Relaxed surfaces of ScNbSi (P4/nmm)

Miller indices refer to the conventional cell with roughly a = 3.9 Å, c = 7.4 Å. A slab's termination, or an adsorbate's site, needn't be the most stable one. Unless it was free, the lattice is the bulk crystal's, which may come from another functional.

A (001) slab with Sc2 beyond the crystal's formula (Nb4Sc6Si4, net moment 2.7 μB), relaxed in r2SCAN:
14
Lattice="3.8917 0 0 0 3.8917 0 0 0 31.8042" pbc="T T F"
Sc 2.919 2.919 7.638
Sc 0.973 0.973 9.543
Si 2.919 2.919 10.329
Nb 2.919 0.973 12.217
Nb 0.973 2.919 12.217
Si 0.973 0.973 14.115
Sc 2.919 2.919 14.821
Sc 0.973 0.973 16.983
Si 2.919 2.919 17.689
Nb 2.919 0.973 19.588
Nb 0.973 2.919 19.588
Si 0.973 0.973 21.475
Sc 2.919 2.919 22.261
Sc 0.973 0.973 24.166
